Relaxed surfaces of ThCr2Si2C (P4/mmm)

Miller indices refer to the conventional cell with roughly a = 4.0 Å, c = 5.3 Å. A slab's termination, or an adsorbate's site, needn't be the most stable one. Unless it was free, the lattice is the bulk crystal's, which may come from another functional.

A (102) slab (16 C, 32 Cr, 32 Si and 16 Th atoms), relaxed in r2SCAN:
96
Lattice="12.5683 0 0 2.2834 12.4376 0 0 0 24.5397" pbc="T T F"
Cr 12.113 4.851 8.051
Cr 6.97 11.07 8.051
Si 10.213 0.58 8.809
Si 7.616 3.718 8.788
C 10.831 3.747 8.842
Si 5.071 6.799 8.809
Si 2.474 9.936 8.788
C 5.689 9.966 8.842
Si 4.074 0.82 8.913
Si 1.584 3.826 8.904
Si 11.5 7.039 8.913
Si 9.01 10.044 8.904
C 0.901 0.615 9.022
Th 7.207 0.717 9.034
Cr 12.147 2.16 8.984
Th 4.644 3.826 9.027
Cr 9.48 5.361 9.018
C 8.327 6.834 9.022
Th 2.064 6.936 9.034
Cr 7.005 8.379 8.984
Th 12.07 10.044 9.027
Cr 4.338 11.58 9.018
Cr 9.564 2.707 9.979
Cr 6.984 5.799 10.034
Cr 4.421 8.926 9.979
Cr 14.41 12.018 10.034
Si 5.09 1.554 11.03
Si 2.502 4.686 11.014
Si 12.515 7.773 11.03
Si 9.928 10.905 11.014
Th 2.028 1.639 11.108
C 8.247 1.6 11.134
C 5.711 4.698 11.146
C 3.105 7.818 11.134
Th 9.454 7.858 11.108
C 13.136 10.917 11.146
Cr 9.56 0.061 11.209
Cr 7.01 3.165 11.203
Th 12.014 4.743 11.153
Cr 4.418 6.279 11.209
Cr 1.868 9.383 11.203
Th 6.872 10.962 11.153
Si 11.456 1.629 11.283
Si 8.893 4.74 11.296
Si 6.313 7.848 11.283
Si 3.75 10.959 11.296
Cr 4.436 3.624 12.245
Cr 11.862 9.843 12.245
Cr 6.981 0.542 12.295
Cr 1.839 6.761 12.295
Si 9.95 5.645 13.244
Si 4.808 11.864 13.244
Cr 4.407 1.002 13.337
Si 12.53 2.537 13.257
Cr 1.857 4.106 13.331
Cr 11.833 7.221 13.337
Si 7.387 8.756 13.257
Cr 9.283 10.325 13.331
Th 9.389 2.527 13.431
C 3.17 2.567 13.406
Th 6.829 5.642 13.386
C 13.132 5.687 13.394
Th 4.247 8.746 13.431
C 10.596 8.785 13.406
C 7.99 11.906 13.394
Th 14.255 11.861 13.386
Si 6.328 2.612 13.509
Si 3.772 5.699 13.525
Si 13.753 8.831 13.509
Si 11.198 11.918 13.525
Cr 11.859 4.586 14.506
Cr 6.716 10.805 14.506
Cr 1.853 1.459 14.56
Cr 9.279 7.678 14.56
Th 6.773 0.341 15.513
Th 4.21 3.449 15.505
C 10.516 3.551 15.517
Cr 9.362 5.024 15.521
Th 1.631 6.56 15.513
Th 11.636 9.668 15.505
C 5.374 9.77 15.517
Cr 4.22 11.243 15.521
Si 9.833 0.341 15.635
Cr 11.838 2.006 15.556
Si 7.343 3.346 15.627
Si 4.691 6.559 15.635
Cr 6.696 8.225 15.556
Si 2.2 9.565 15.627
C 0.586 0.419 15.697
Si 1.204 3.586 15.731
C 8.012 6.638 15.697
Si 8.63 9.805 15.731
Si 3.801 0.449 15.751
Si 11.227 6.668 15.751
Cr 6.73 5.534 16.488
Cr 14.156 11.752 16.488

A (102) slab with S added as an adsorbate (16 C, 32 Cr, 1 S, 32 Si and 16 Th atoms), relaxed in r2SCAN with the first 50 atoms held:
97
Lattice="12.5683 0 0 2.2834 12.4376 0 0 0 24.5397" pbc="T T F"
Cr 12.113 4.851 6.801
Cr 6.97 11.07 6.801
Si 7.616 3.718 7.538
Si 2.474 9.936 7.538
Si 10.213 0.58 7.559
C 10.831 3.747 7.592
Si 5.071 6.799 7.559
C 5.689 9.966 7.592
Si 4.074 0.82 7.663
Cr 12.147 2.16 7.734
Si 1.584 3.826 7.654
Si 11.5 7.039 7.663
Cr 7.005 8.379 7.734
Si 9.01 10.044 7.654
C 0.901 0.615 7.772
Th 7.207 0.717 7.784
Th 4.644 3.826 7.777
Cr 9.48 5.361 7.768
C 8.327 6.834 7.772
Th 2.064 6.936 7.784
Th 12.07 10.044 7.777
Cr 4.338 11.58 7.768
Cr 9.564 2.707 8.729
Cr 4.421 8.926 8.729
Cr 6.984 5.799 8.784
Cr 14.41 12.018 8.784
Si 5.09 1.554 9.78
Si 2.502 4.686 9.764
Si 12.515 7.773 9.78
Si 9.928 10.905 9.764
Th 2.028 1.639 9.858
C 8.247 1.6 9.884
C 5.711 4.698 9.896
Th 12.014 4.743 9.903
C 3.105 7.818 9.884
Th 9.454 7.858 9.858
C 13.136 10.917 9.896
Th 6.872 10.962 9.903
Cr 9.56 0.061 9.959
Si 11.456 1.629 10.033
Cr 7.01 3.165 9.953
Si 8.893 4.74 10.046
Cr 4.418 6.279 9.959
Si 6.313 7.848 10.033
Cr 1.868 9.383 9.953
Si 3.75 10.959 10.046
Cr 6.981 0.542 11.045
Cr 4.436 3.624 10.995
Cr 1.839 6.761 11.045
Cr 11.862 9.843 10.995
Si 12.533 2.539 12.005
Si 9.949 5.645 11.994
Si 7.38 8.754 11.992
Si 4.808 11.865 11.991
Cr 4.416 0.999 12.089
Cr 1.853 4.11 12.077
Th 6.826 5.638 12.132
C 13.13 5.691 12.141
Cr 11.827 7.231 12.092
C 10.597 8.779 12.145
Cr 9.28 10.321 12.131
C 7.991 11.907 12.134
Th 14.257 11.862 12.131
Th 9.389 2.529 12.174
C 3.169 2.569 12.155
Th 4.241 8.745 12.178
Si 6.33 2.609 12.263
Si 3.768 5.694 12.268
Si 13.752 8.832 12.261
Si 11.201 11.916 12.278
Cr 1.856 1.464 13.307
Cr 11.857 4.592 13.252
Cr 9.28 7.679 13.309
Cr 6.727 10.81 13.255
Th 6.792 0.329 14.324
Si 9.87 0.371 14.331
Cr 11.848 2.016 14.299
Th 4.209 3.448 14.256
C 10.517 3.555 14.269
Cr 9.365 5.024 14.275
Th 1.623 6.562 14.264
Cr 6.663 8.201 14.286
Th 11.626 9.685 14.312
C 5.36 9.763 14.252
Cr 4.229 11.249 14.268
C 0.595 0.427 14.443
Si 7.343 3.344 14.377
Si 4.684 6.552 14.381
C 8.003 6.629 14.442
Si 2.197 9.569 14.375
Si 8.541 9.735 14.448
Si 3.805 0.456 14.506
Si 1.205 3.586 14.478
Si 11.225 6.674 14.506
Cr 6.725 5.53 15.234
Cr 14.162 11.761 15.235
S 9.595 10.585 16.152
